Relaxed structures from a DFT study of an O vacancy near the interface of SiO2 on Si(110)

They can include metastable forms and reference structures, such as a clean host or a free molecule. Learned potentials proposed many of the starting structures, and made any amorphous part.

A periodic cell (H12O145Si304, charge +1, net moment 1 μB), relaxed in HSE06:
461
Lattice="10.8886 11.5491 0 -10.8886 11.5491 0 -0.1241 0.8352 31.0585" pbc="T T T"
Si 1.555 15.641 0.537
Si 1.548 4.091 0.607
Si -2.911 6.103 0.646
Si 1.553 11.853 0.638
Si 2.89 6.032 0.742
Si 1.469 7.885 0.681
Si -8.143 9.873 0.749
Si 2.762 9.853 0.736
Si -9.371 11.862 0.678
Si -2.943 13.711 0.666
Si 7.97 13.74 0.653
Si -2.903 17.632 0.674
Si 2.888 17.603 0.678
Si 1.46 19.456 0.69
Si -2.814 9.943 0.821
Si 8.08 9.929 0.84
Si 6.666 11.782 0.837
Si -7.964 13.743 0.822
Si 2.957 13.75 0.753
Si -4.19 8.049 0.874
Si 6.712 8.03 0.911
Si -4.257 11.772 0.861
Si -4.192 15.686 0.884
Si 6.698 15.701 0.864
Si 0.059 15.664 2.44
Si 0.023 0.3 2.537
Si -1.367 2.205 2.471
Si 0.036 4.122 2.473
Si -1.357 6.048 2.461
Si 0.011 7.961 2.549
Si 0.043 11.85 2.502
Si -1.356 13.75 2.452
Si -1.34 17.587 2.471
Si -1.323 9.915 2.619
Si 0.014 19.509 2.565
Si -1.329 21.457 2.645
Si 4.096 6.041 2.747
Si -6.877 9.883 2.728
Si 4.027 9.883 2.719
Si 4.084 17.592 2.703
Si -5.492 7.995 2.791
Si 5.403 7.992 2.818
Si -5.528 11.797 2.793
Si 5.376 11.806 2.766
Si -6.811 13.755 2.829
Si 4.081 13.759 2.787
Si -5.467 15.669 2.813
Si 5.42 15.678 2.792
Si 1.3 4.129 4.5
Si -2.687 6.046 4.465
Si 1.315 7.968 4.532
Si -9.581 11.831 4.536
Si 1.315 11.832 4.514
Si -2.682 13.745 4.462
Si 8.194 13.748 4.471
Si 1.308 15.675 4.479
Si -2.678 17.589 4.472
Si 1.313 19.513 4.544
Si 2.664 6.045 4.585
Si -4.043 7.973 4.608
Si 6.854 7.968 4.629
Si -8.242 9.897 4.604
Si -2.686 9.9 4.557
Si 2.654 9.899 4.592
Si 8.197 9.9 4.575
Si -4.047 11.819 4.589
Si 6.834 11.819 4.587
Si -8.243 13.757 4.641
Si 2.657 13.756 4.612
Si -4.029 15.67 4.619
Si 6.85 15.675 4.608
Si 2.669 17.594 4.562
Si -1.38 2.196 6.433
Si -0.032 4.126 6.44
Si -1.379 6.052 6.43
Si -1.372 13.744 6.425
Si -0.023 15.673 6.426
Si -1.375 17.597 6.437
Si -0.026 0.276 6.472
Si 4.072 6.043 6.477
Si -5.452 7.971 6.494
Si -0.021 7.97 6.469
Si 5.437 7.968 6.507
Si -6.819 9.899 6.482
Si -1.367 9.897 6.491
Si 4.07 9.897 6.479
Si -5.451 11.825 6.483
Si -0.019 11.823 6.456
Si 5.435 11.825 6.482
Si -6.816 13.752 6.505
Si 4.072 13.752 6.49
Si -5.444 15.671 6.499
Si 5.442 15.674 6.491
Si 4.071 17.594 6.462
Si -0.023 19.517 6.479
Si -1.369 21.446 6.505
Si 1.346 4.123 8.359
Si 2.712 6.045 8.393
Si -2.751 6.052 8.354
Si -4.11 7.973 8.42
Si 1.356 7.97 8.385
Si 6.78 7.971 8.432
Si -8.175 9.897 8.408
Si -2.749 9.896 8.396
Si 2.715 9.896 8.406
Si 8.138 9.895 8.407
Si -9.535 11.823 8.386
Si -4.105 11.822 8.403
Si 1.356 11.821 8.375
Si 6.781 11.821 8.405
Si -8.18 13.749 8.411
Si -2.745 13.746 8.351
Si 2.711 13.748 8.4
Si 8.139 13.746 8.357
Si -4.102 15.671 8.415
Si 1.349 15.672 8.351
Si 6.785 15.673 8.409
Si -2.749 17.598 8.36
Si 2.713 17.595 8.384
Si 1.356 19.52 8.391
Si -1.381 2.195 10.274
Si -0.027 4.126 10.273
Si 4.064 6.048 10.318
Si -1.381 6.054 10.268
Si -5.467 7.973 10.344
Si -0.013 7.972 10.306
Si -6.827 9.895 10.338
Si -1.375 9.893 10.304
Si 4.063 9.895 10.34
Si -10.91 11.819 10.301
Si -5.47 11.819 10.318
Si -0.019 11.818 10.293
Si 5.42 11.819 10.323
Si -6.828 13.746 10.329
Si -1.378 13.744 10.268
Si 4.061 13.745 10.322
Si -5.469 15.67 10.327
Si -0.023 15.674 10.268
Si 5.419 15.671 10.322
Si -1.38 17.601 10.274
Si 4.064 17.598 10.312
Si -0.013 19.52 10.312
Si -1.375 21.441 10.312
Si 5.422 7.972 10.354
Si 1.329 4.129 12.198
Si -2.744 6.054 12.188
Si 2.695 6.05 12.225
Si 1.337 7.975 12.245
Si -2.731 9.892 12.225
Si 8.159 9.892 12.234
Si -9.559 11.81 12.231
Si -4.098 11.808 12.222
Si 1.33 11.81 12.226
Si 6.791 11.807 12.23
Si -8.214 13.743 12.225
Si -2.748 13.741 12.186
Si 2.678 13.742 12.222
Si 8.14 13.742 12.193
Si -4.098 15.673 12.231
Si 1.332 15.677 12.194
Si 6.789 15.674 12.226
Si -2.742 17.601 12.195
Si 2.697 17.598 12.224
Si -4.102 7.981 12.265
Si 6.789 7.981 12.275
Si -8.193 9.895 12.261
Si 2.699 9.896 12.263
Si 1.336 19.521 12.251
Si -1.369 2.186 14.09
Si -0.034 4.122 14.112
Si -1.39 6.06 14.101
Si 4.08 6.067 14.126
Si -5.478 11.817 14.126
Si 5.42 11.816 14.142
Si -6.823 13.729 14.11
Si -1.369 13.737 14.082
Si 4.07 13.725 14.11
Si -5.485 15.66 14.134
Si -0.032 15.669 14.107
Si 5.405 15.658 14.131
Si -1.391 17.607 14.109
Si 4.077 17.613 14.13
Si -5.48 7.99 14.191
Si -0.022 7.975 14.174
Si 5.415 7.991 14.204
Si -6.857 9.899 14.208
Si -1.395 9.885 14.162
Si 4.039 9.9 14.212
Si -0.028 11.81 14.15
Si -0.024 19.521 14.183
Si -1.393 21.433 14.169
Si -0.029 23.359 14.154
Si 1.458 4.104 15.932
Si 1.455 15.648 15.93
Si -2.829 6.052 15.953
Si 2.71 6.066 16.021
Si -2.831 9.897 16.036
Si -4.114 11.85 16.029
Si -8.127 13.71 16.044
Si -2.692 13.744 16.003
Si 2.768 13.708 16.046
Si 8.206 13.737 16.018
Si -4.109 15.64 16.03
Si 6.791 15.632 16.02
Si -2.825 17.599 15.968
Si 2.703 17.61 16.025
Si 1.298 7.968 16.138
Si 8.074 9.893 16.053
Si -9.572 11.846 16.09
Si 1.323 11.845 16.084
Si 6.781 11.841 16.055
Si 1.291 19.511 16.149
Si -4.204 7.978 16.176
Si 6.695 7.981 16.19
Si -8.233 9.897 16.153
Si 2.667 9.898 16.16
Si 0.16 4.191 17.819
Si -1.398 5.937 17.762
Si 0.156 15.732 17.817
Si -1.396 17.482 17.781
Si -1.257 2.326 17.915
Si -1.492 9.97 17.936
Si -1.27 13.875 17.895
Si 4.022 5.971 17.96
Si -0.232 7.966 17.966
Si -5.442 11.797 17.966
Si -0.063 11.823 18.004
Si 5.456 11.79 18.003
Si -6.778 13.727 17.981
Si 4.123 13.725 17.983
Si -5.44 15.649 17.978
Si 5.463 15.645 17.961
Si 4.021 17.498 17.96
Si -0.213 19.498 18.005
Si -1.476 21.503 17.958
Si -0.054 23.362 18.024
Si -5.648 7.93 18.132
Si -6.914 9.98 18.132
Si 5.263 7.933 18.157
Si 3.976 9.974 18.154
O -2.308 5.518 19.079
O -2.291 14.305 19.121
O 8.613 14.319 19.139
O -2.308 17.053 19.096
H -7.675 13.734 19.173
H 3.224 13.748 19.175
O 0.972 4.343 19.261
O 3.096 5.903 19.318
O -2.353 10.117 19.343
O -4.468 11.721 19.294
O 6.424 11.709 19.337
O 6.371 15.667 19.343
O 0.969 15.861 19.259
O 3.137 17.362 19.341
O 8.536 10.103 19.356
O -10.046 11.586 19.387
O 0.83 11.61 19.38
O -4.525 15.665 19.357
O -7.76 10.304 19.523
O 3.095 10.279 19.538
O -4.854 7.688 19.573
O 6.054 7.679 19.605
Si -2.939 4.15 19.671
Si -2.943 15.681 19.674
Si 1.873 5.322 20.182
Si 0.247 7.912 20.245
Si -3.475 10.865 20.225
Si 1.9 16.797 20.197
Si -9.128 10.646 20.334
Si 1.722 10.648 20.32
Si 7.436 10.858 20.257
Si 0.32 19.427 20.284
O 1.021 6.572 20.749
O 1.008 9.263 20.74
O 1.094 20.781 20.727
O 1.087 18.07 20.77
H -1.072 7.92 20.906
H -0.989 19.443 20.96
Si -4.834 8.219 21.087
Si 6.1 8.203 21.12
O -4.258 9.726 21.065
O 6.662 9.713 21.104
O -2.643 4.185 21.232
O -2.63 15.683 21.236
O -2.837 11.903 21.292
O 8.092 11.886 21.319
O 2.414 15.893 21.433
O 2.417 4.504 21.452
O -8.969 11.445 21.721
O 1.876 11.43 21.731
O -6.304 8.263 21.778
O 4.622 8.258 21.815
O -3.962 7.241 22.059
O -3.945 18.779 22.123
O -7.831 13.638 22.335
O 4.877 15.43 22.326
O -6.014 15.549 22.332
Si -7.6 15.226 22.495
Si 3.29 15.155 22.544
O 3.041 13.543 22.567
Si -2.219 4.628 22.698
O -4.341 13.595 22.744
Si -2.231 16.172 22.694
O -1.771 6.192 22.824
Si -3.271 12.401 22.764
Si 7.704 12.384 22.807
O 6.599 13.549 22.793
O -1.74 17.719 22.778
Si -8.85 12.524 22.91
Si 1.907 12.471 22.95
O -0.978 3.739 23.19
Si -2.87 7.304 23.255
O 0.554 13.235 23.347
Si -4.874 14.99 23.343
O -1.022 15.281 23.256
Si -2.803 18.827 23.291
O 0.67 1.712 23.369
Si 4.482 8.324 23.415
Si -6.483 8.362 23.383
O -2.507 8.897 23.427
Si 6.041 14.946 23.357
O -3.97 11.182 23.526
O -3.604 15.971 23.548
O -2.48 20.417 23.457
O -3.59 4.397 23.55
O 7.013 11.166 23.585
O -1.968 12.824 23.602
O 9.01 12.849 23.61
O -7.714 9.305 23.769
O 3.222 9.278 23.806
Si -0.691 2.335 23.941
O 2.872 4.026 24.033
O 4.106 6.867 24.019
O -5.102 8.934 24.026
Si -0.794 13.857 23.967
O 2.902 15.631 24.048
O 4.085 18.438 23.99
O 5.818 8.933 24.089
Si -3.713 9.744 24.166
Si 7.241 9.722 24.215
O -8.259 11.796 24.234
O 2.184 11.591 24.321
H 0.131 9.423 24.486
H 0.367 20.751 24.665
O 0.766 21.621 24.661
O -3.198 6.911 24.815
Si -8.526 10.289 24.765
O -5.599 14.83 24.793
O 5.309 14.823 24.806
Si 2.414 10.129 24.872
O -3.049 18.4 24.854
O 0.869 9.292 25.099
Si -7.056 15.311 25.316
Si 3.872 15.368 25.328
O -0.707 2.655 25.538
Si 3.565 6.662 25.534
Si 3.591 18.264 25.526
O 1.945 6.939 25.587
O -0.805 14.077 25.575
O 1.989 18.508 25.639
O -0.733 7.341 25.703
O -3.282 9.988 25.705
O 7.622 9.939 25.767
O -1.83 4.996 25.999
Si -2.164 6.566 26.01
O -0.601 18.701 25.952
O 3.908 5.197 26.081
Si 0.722 7.816 26.107
O -1.83 16.43 26.147
O 3.996 16.797 26.079
Si -2.079 18.026 26.101
O -8.005 10.06 26.287
H 6.64 12.242 26.322
H -4.227 12.297 26.275
O -7.663 14.2 26.294
O 3.232 14.239 26.274
O 4.306 7.787 26.406
O -6.541 7.858 26.364
O 2.896 9.975 26.383
Si -1.325 3.616 26.682
Si 0.813 18.585 26.74
Si -4.109 10.924 26.761
Si 6.797 10.873 26.812
Si -1.431 14.99 26.763
O -5.552 10.271 26.946
O 5.35 10.198 26.989
Si 4.128 9.206 27.15
Si -6.808 9.294 27.06
O -2.728 7.093 27.417
O -2.763 18.587 27.449
O -2.749 14.345 27.451
O 8.321 14.471 27.459
O 0.91 8.221 27.631
O 1.444 12.812 27.604
O -9.549 12.943 27.663
Si 2.689 13.832 27.729
O 0.9 17.308 27.694
O 1.037 19.857 27.694
O -0.231 3.996 27.809
Si -8.232 13.865 27.758
O -0.38 15.127 27.985
O -3.368 10.896 28.193
O 7.508 10.862 28.253
O -0.967 11.999 28.352
O 9.872 12.039 28.419
O 2.279 3.708 28.502
O -1.201 9.416 28.53
O 2.195 15.166 28.498
O -1.167 20.983 28.51
Si 0.981 4.679 28.639
O -7.008 8.926 28.625
O -7.135 13.059 28.634
O 3.841 13.08 28.577
Si 0.817 16.003 28.614
O -3.49 5.01 28.702
O 3.877 8.846 28.692
O -3.477 16.5 28.743
Si -3.452 6.604 28.784
Si -10.34 12.138 28.812
Si 0.596 12.077 28.761
Si -3.427 14.905 28.816
Si 7.554 14.97 28.798
Si -3.455 18.095 28.818
O -4.96 7.187 28.851
Si 0.353 9.139 28.861
O 1.145 10.549 28.863
Si -1.942 10.817 28.894
Si 8.955 10.797 28.922
O -4.954 14.411 28.893
O 6.051 14.39 28.861
O -4.972 18.667 28.895
Si 0.396 20.746 28.863
O 1.141 22.183 28.915
Si -6.114 8.021 29.634
Si 4.784 7.945 29.705
Si -6.081 13.618 29.724
Si 4.886 13.636 29.681
O -2.582 7.027 30.092
O -2.577 14.459 30.129
O 8.389 14.557 30.131
O -2.586 18.54 30.119
O 0.608 4.867 30.211
O 0.729 12.803 30.193
O 0.585 16.391 30.163
O 0.551 8.455 30.293
O -10.211 12.861 30.251
O 0.516 20.082 30.324
O 3.78 18.569 30.427
O 3.785 6.951 30.49
O 8.852 10.842 30.522
O -2.055 10.901 30.49
O 5.572 12.46 30.547
H 3.574 10.702 30.648
O -5.35 12.454 30.571
O -5.358 9.008 30.658
O 5.533 8.961 30.698
H -7.332 10.726 30.66
O -6.886 14.578 30.741
O 4.051 14.593 30.682
H -5.271 16.57 30.807
H 5.622 16.582 30.784

A periodic cell (H12O145Si304), relaxed in HSE06:
461
Lattice="10.8886 11.5491 0 -10.8886 11.5491 0 -0.1241 0.8352 31.0585" pbc="T T T"
Si 1.517 4.167 0.466
Si 1.528 15.649 0.539
Si -9.374 11.892 0.642
Si 1.525 11.85 0.632
Si -2.931 6.096 0.655
Si 2.879 6.081 0.718
Si -8.149 9.896 0.739
Si -2.962 13.719 0.652
Si 7.934 13.72 0.681
Si -2.913 17.644 0.662
Si 2.856 17.613 0.683
Si 1.447 19.482 0.684
Si 1.442 7.928 0.769
Si -2.832 9.936 0.793
Si 2.754 9.871 0.773
Si 8.073 9.942 0.825
Si -4.277 11.778 0.833
Si -8.005 13.809 0.767
Si 2.914 13.753 0.773
Si -4.208 8.043 0.868
Si 6.704 8.047 0.888
Si 6.631 11.771 0.873
Si -4.203 15.7 0.874
Si 6.679 15.694 0.88
Si 0.029 4.142 2.397
Si -1.379 13.757 2.448
Si 0.034 15.673 2.439
Si 0.023 0.316 2.516
Si -1.374 2.218 2.466
Si -1.372 6.058 2.464
Si 0.017 11.854 2.499
Si -1.356 17.602 2.466
Si -0.014 7.976 2.613
Si -1.356 9.926 2.616
Si 0.003 19.523 2.561
Si -1.333 21.474 2.63
Si 4.083 6.056 2.728
Si -6.887 9.899 2.72
Si 4.019 9.891 2.745
Si 4.065 17.601 2.703
Si -5.509 8.003 2.787
Si 5.399 8.002 2.804
Si -5.548 11.821 2.77
Si 5.355 11.813 2.801
Si -6.845 13.782 2.788
Si 4.055 13.764 2.799
Si -5.482 15.683 2.801
Si 5.396 15.682 2.802
Si 1.287 4.141 4.452
Si -2.702 6.052 4.466
Si -9.588 11.844 4.522
Si 1.296 11.837 4.512
Si -2.698 13.755 4.459
Si 8.192 13.762 4.471
Si 1.29 15.683 4.478
Si -2.69 17.599 4.468
Si 1.303 19.524 4.54
Si 2.655 6.054 4.572
Si -4.059 7.981 4.604
Si 1.301 7.976 4.571
Si 6.846 7.979 4.619
Si -8.25 9.908 4.597
Si -2.713 9.916 4.553
Si 2.639 9.906 4.609
Si 8.192 9.912 4.564
Si -4.074 11.837 4.58
Si 6.833 11.834 4.599
Si -8.252 13.772 4.621
Si 2.636 13.763 4.624
Si -4.044 15.68 4.611
Si 6.835 15.682 4.612
Si 2.654 17.602 4.563
Si -1.383 2.208 6.43
Si -0.034 4.137 6.413
Si -1.391 6.057 6.431
Si -1.385 13.751 6.423
Si -0.035 15.68 6.427
Si -1.384 17.605 6.434
Si -0.03 0.285 6.463
Si 4.063 6.05 6.467
Si -5.463 7.978 6.494
Si -0.038 7.977 6.494
Si 5.43 7.977 6.5
Si -6.829 9.907 6.478
Si -1.385 9.907 6.487
Si 4.064 9.907 6.487
Si -5.466 11.837 6.48
Si -0.032 11.83 6.457
Si 5.43 11.835 6.49
Si -6.829 13.765 6.493
Si 4.06 13.758 6.495
Si -5.452 15.681 6.495
Si 5.431 15.679 6.497
Si 4.06 17.6 6.462
Si -0.03 19.525 6.477
Si -1.375 21.455 6.497
Si 1.34 4.132 8.344
Si -2.757 6.055 8.358
Si 2.708 6.052 8.388
Si -4.117 7.978 8.419
Si 1.349 7.977 8.398
Si 6.774 7.978 8.426
Si -8.18 9.903 8.407
Si -2.759 9.903 8.395
Si 2.71 9.902 8.412
Si 8.135 9.902 8.403
Si -9.54 11.83 8.379
Si -4.115 11.83 8.4
Si 1.347 11.827 8.375
Si 6.779 11.829 8.41
Si -8.186 13.758 8.404
Si -2.751 13.752 8.351
Si 2.703 13.753 8.405
Si 8.138 13.754 8.357
Si -4.108 15.678 8.412
Si 1.342 15.677 8.352
Si 6.778 15.677 8.413
Si -2.754 17.605 8.359
Si 2.707 17.6 8.385
Si 1.35 19.526 8.389
Si -1.381 2.2 10.272
Si -0.026 4.131 10.267
Si -1.385 6.057 10.271
Si 4.062 6.052 10.313
Si -5.468 7.977 10.347
Si -0.016 7.976 10.317
Si -6.829 9.899 10.339
Si -1.379 9.898 10.301
Si 4.061 9.899 10.343
Si -10.91 11.823 10.299
Si -5.473 11.825 10.319
Si -0.022 11.822 10.295
Si 5.418 11.824 10.327
Si -1.382 13.748 10.268
Si 4.057 13.749 10.325
Si -6.832 13.752 10.325
Si -5.47 15.675 10.327
Si -0.027 15.678 10.271
Si 5.416 15.675 10.327
Si -1.383 17.606 10.273
Si 4.061 17.601 10.311
Si -0.015 19.525 10.313
Si -1.377 21.447 10.309
Si 5.421 7.977 10.353
Si 1.331 4.132 12.196
Si -2.743 6.054 12.194
Si 2.699 6.052 12.224
Si -2.731 9.895 12.223
Si 8.16 9.895 12.234
Si -9.557 11.813 12.23
Si -4.099 11.811 12.224
Si 1.331 11.813 12.228
Si 6.792 11.81 12.232
Si -8.211 13.746 12.226
Si -2.747 13.744 12.188
Si 2.678 13.745 12.226
Si 8.142 13.744 12.192
Si -4.098 15.675 12.233
Si 1.331 15.681 12.197
Si 6.789 15.675 12.232
Si -2.742 17.604 12.196
Si 2.697 17.602 12.224
Si -4.101 7.983 12.268
Si 1.338 7.976 12.251
Si 6.788 7.984 12.275
Si -8.189 9.898 12.265
Si 2.7 9.899 12.268
Si 1.337 19.526 12.251
Si -1.364 2.187 14.087
Si -0.026 4.12 14.115
Si -1.386 6.057 14.107
Si 4.085 6.065 14.125
Si -5.47 11.818 14.135
Si 5.421 11.818 14.143
Si -6.819 13.728 14.115
Si -1.365 13.738 14.083
Si 4.071 13.728 14.114
Si -5.478 15.658 14.141
Si -0.027 15.672 14.114
Si 5.408 15.659 14.139
Si -1.386 17.609 14.109
Si 4.082 17.616 14.127
Si -5.471 7.991 14.2
Si -0.018 7.972 14.18
Si 5.418 7.991 14.207
Si -6.849 9.899 14.214
Si -1.388 9.886 14.154
Si 4.04 9.9 14.217
Si -0.023 11.812 14.153
Si -0.018 19.523 14.184
Si -1.389 21.436 14.169
Si -0.022 23.36 14.157
Si 1.463 4.098 15.942
Si 1.463 15.65 15.939
Si -2.816 6.047 15.966
Si 2.717 6.058 16.018
Si -2.813 9.897 16.03
Si -4.101 11.847 16.039
Si -2.678 13.744 16.009
Si 8.212 13.742 16.013
Si -4.098 15.638 16.038
Si 6.791 15.635 16.033
Si -2.818 17.6 15.967
Si 2.714 17.613 16.023
Si 1.303 7.958 16.142
Si 8.075 9.897 16.05
Si -9.564 11.84 16.095
Si 1.325 11.843 16.09
Si 6.786 11.847 16.051
Si -8.116 13.706 16.056
Si 2.771 13.708 16.051
Si -4.186 7.979 16.183
Si 6.7 7.981 16.195
Si -8.218 9.893 16.165
Si 2.666 9.893 16.163
Si 1.299 19.513 16.151
Si 0.177 4.184 17.842
Si -1.386 5.928 17.78
Si 0.173 15.737 17.834
Si -1.385 17.484 17.78
Si -1.251 2.323 17.91
Si -1.468 9.951 17.926
Si -1.253 13.873 17.904
Si 4.03 5.965 17.956
Si -0.211 7.951 17.98
Si -5.421 11.786 17.985
Si -0.05 11.816 18.022
Si 5.454 11.784 17.992
Si -6.756 13.72 17.992
Si 4.126 13.722 17.989
Si -5.423 15.648 17.992
Si 5.464 15.645 17.983
Si 4.033 17.512 17.958
Si -0.214 19.507 17.998
Si -1.485 21.505 17.961
Si -0.054 23.36 18.027
Si -5.611 7.925 18.153
Si 5.266 7.927 18.163
Si -6.896 9.971 18.151
Si 3.979 9.97 18.152
O -2.302 5.502 19.09
O -2.29 14.307 19.112
O 8.598 14.302 19.116
O -2.305 17.059 19.086
H -7.657 13.729 19.181
H 3.223 13.739 19.177
O 0.994 4.328 19.281
O 3.102 5.899 19.309
O -2.357 10.06 19.313
O -4.444 11.696 19.307
O 6.411 11.683 19.327
O 0.989 15.88 19.272
O 3.116 17.429 19.318
O 8.518 10.081 19.352
O -10.033 11.601 19.382
O 0.853 11.611 19.383
O -4.51 15.67 19.372
O 6.375 15.665 19.362
O -7.757 10.3 19.53
O 3.12 10.295 19.535
O 6.039 7.649 19.609
O -4.807 7.65 19.582
Si -2.931 4.131 19.682
Si -2.924 15.686 19.682
Si 1.897 5.317 20.198
Si -3.445 10.822 20.222
Si 1.903 16.848 20.199
Si 0.276 7.915 20.265
Si -9.123 10.662 20.338
Si 1.753 10.661 20.341
Si 7.407 10.822 20.257
Si 0.297 19.459 20.28
O 1.049 9.263 20.719
O 1.074 20.807 20.728
O 1.038 6.564 20.754
O 1.06 18.104 20.763
H -1.045 7.93 20.915
H -1.018 19.476 20.945
Si -4.769 8.168 21.107
Si 6.076 8.159 21.137
O -4.23 9.69 21.066
O 6.628 9.678 21.094
O -2.596 4.13 21.234
O -2.564 15.688 21.23
O -2.759 11.843 21.268
O 8.057 11.861 21.31
O 2.459 16.009 21.45
O 2.472 4.514 21.464
O 1.92 11.447 21.732
O -8.956 11.463 21.72
O -6.245 8.199 21.785
O 4.605 8.174 21.828
O -3.88 7.206 22.078
O -3.924 18.736 22.1
O -5.952 15.502 22.31
O 4.914 15.487 22.335
O 3.067 13.612 22.403
O -7.836 13.653 22.363
Si -7.546 15.233 22.512
Si 3.323 15.201 22.521
Si -2.185 4.6 22.7
Si -3.181 12.361 22.739
O -4.258 13.551 22.662
Si -2.164 16.145 22.702
O -1.69 6.149 22.777
Si 7.676 12.356 22.801
O 6.615 13.563 22.799
O -1.714 17.706 22.8
Si -8.838 12.523 22.93
Si 2.042 12.493 22.954
O -0.981 3.684 23.234
O -0.94 15.259 23.24
Si -2.746 7.288 23.254
Si -4.802 14.921 23.303
Si -2.805 18.806 23.286
O 0.673 1.675 23.414
Si -6.423 8.33 23.388
Si 4.409 8.303 23.432
O -2.454 8.889 23.385
O 0.674 13.219 23.423
Si 6.062 14.965 23.362
O -2.507 20.402 23.447
O -3.571 4.419 23.537
O -3.894 11.163 23.523
O -3.541 15.909 23.542
O 6.964 11.143 23.564
O -1.881 12.818 23.553
O 9.01 12.775 23.583
O -7.646 9.296 23.752
O 3.18 9.267 23.774
Si -0.714 2.265 23.964
O -5.039 8.899 24.019
Si -0.705 13.83 23.964
O 2.921 15.591 24.049
O 4.11 18.417 24.002
O 2.98 4.058 24.053
O 4.037 6.852 24.064
O 5.793 8.884 24.06
Si -3.644 9.716 24.153
Si 7.193 9.694 24.198
O -8.229 11.775 24.233
O 2.606 11.728 24.268
H 0.419 20.704 24.611
O 0.811 21.576 24.612
O 0.756 9.975 24.676
Si -8.486 10.26 24.744
O -5.52 14.699 24.744
O -2.952 6.921 24.836
Si 2.348 10.215 24.785
O 5.334 14.829 24.812
H 0.368 9.124 24.881
O -3.052 18.383 24.85
Si -6.921 15.287 25.308
Si 3.886 15.342 25.335
Si 3.603 18.245 25.533
O -0.782 2.532 25.569
Si 3.658 6.604 25.625
O -0.794 14.074 25.57
O 2.003 18.513 25.646
O -3.258 9.942 25.703
O 7.582 9.925 25.747
O 2.063 6.679 25.926
O -0.594 18.687 25.946
O -2.03 4.808 26.037
Si -2.081 6.419 26.104
O -0.517 6.894 26.136
O -1.83 16.424 26.141
O -6.69 16.697 26.077
O 3.989 16.776 26.086
Si -2.078 18.019 26.095
O 2.851 9.94 26.306
O -7.991 10.026 26.273
H -4.178 12.259 26.283
H 6.664 12.259 26.277
O -7.599 14.188 26.26
O 3.262 14.223 26.301
O -6.514 7.833 26.368
O 4.397 7.793 26.417
Si -1.444 3.465 26.713
Si -1.428 14.982 26.749
Si 0.816 18.58 26.739
Si -4.079 10.878 26.752
Si 6.765 10.888 26.776
O -5.54 10.257 26.936
Si 0.854 6.696 27.016
O 5.302 10.265 26.951
Si 4.088 9.239 27.078
Si -6.789 9.273 27.051
O -2.789 7.003 27.431
O -2.751 14.346 27.443
O -2.754 18.587 27.444
O 8.217 14.313 27.506
O 1.431 12.784 27.597
O -9.556 12.981 27.627
Si 2.674 13.801 27.733
Si -8.257 13.934 27.701
O 0.916 17.302 27.693
O 1.021 19.854 27.695
O -0.368 3.863 27.854
O 1.032 8.005 27.953
O -0.392 15.131 27.984
O -3.357 10.822 28.194
O 7.493 10.875 28.217
O 2.208 3.835 28.302
Si 0.862 4.751 28.428
O -0.963 11.945 28.352
O 9.869 12.051 28.387
O -1.171 9.352 28.519
O 2.18 15.14 28.5
O -1.178 21.005 28.506
O -7.004 8.907 28.615
O 3.89 8.898 28.648
O 3.792 13.039 28.621
O -7.201 13.152 28.649
Si 0.814 15.994 28.608
O -3.501 4.936 28.749
Si 0.603 12.017 28.748
O -3.484 16.51 28.741
Si -3.486 6.534 28.803
Si -10.341 12.16 28.771
Si -3.429 14.914 28.801
Si 7.502 14.894 28.836
Si -3.459 18.106 28.809
Si 0.386 20.769 28.845
O -4.995 7.116 28.886
Si 0.368 9.081 28.941
O 1.159 10.497 28.876
Si -1.922 10.744 28.877
Si 8.935 10.822 28.892
O -4.958 14.423 28.877
O 5.987 14.362 28.912
O -4.969 18.685 28.903
O 1.141 22.204 28.871
Si -6.134 7.993 29.634
Si 4.779 8.003 29.663
Si 4.828 13.603 29.722
Si -6.108 13.676 29.712
O 0.668 5.06 30.023
O -2.609 6.983 30.103
O -2.587 14.47 30.122
O -2.584 18.544 30.113
O 0.727 12.763 30.181
O -10.217 12.871 30.218
O 8.349 14.487 30.165
O 0.577 16.391 30.157
O 0.507 20.124 30.318
O 3.74 18.564 30.431
O 3.768 7.029 30.469
O 0.406 8.569 30.466
O -2.059 10.851 30.477
O 8.82 10.887 30.495
O 5.517 12.439 30.602
O -5.409 12.498 30.569
O -5.378 8.986 30.655
O 5.538 9.003 30.672
H -7.335 10.725 30.653
H 3.553 10.682 30.674
O 4.008 14.585 30.71
O -6.899 14.665 30.717
H -5.284 16.6 30.801
H 5.597 16.577 30.806
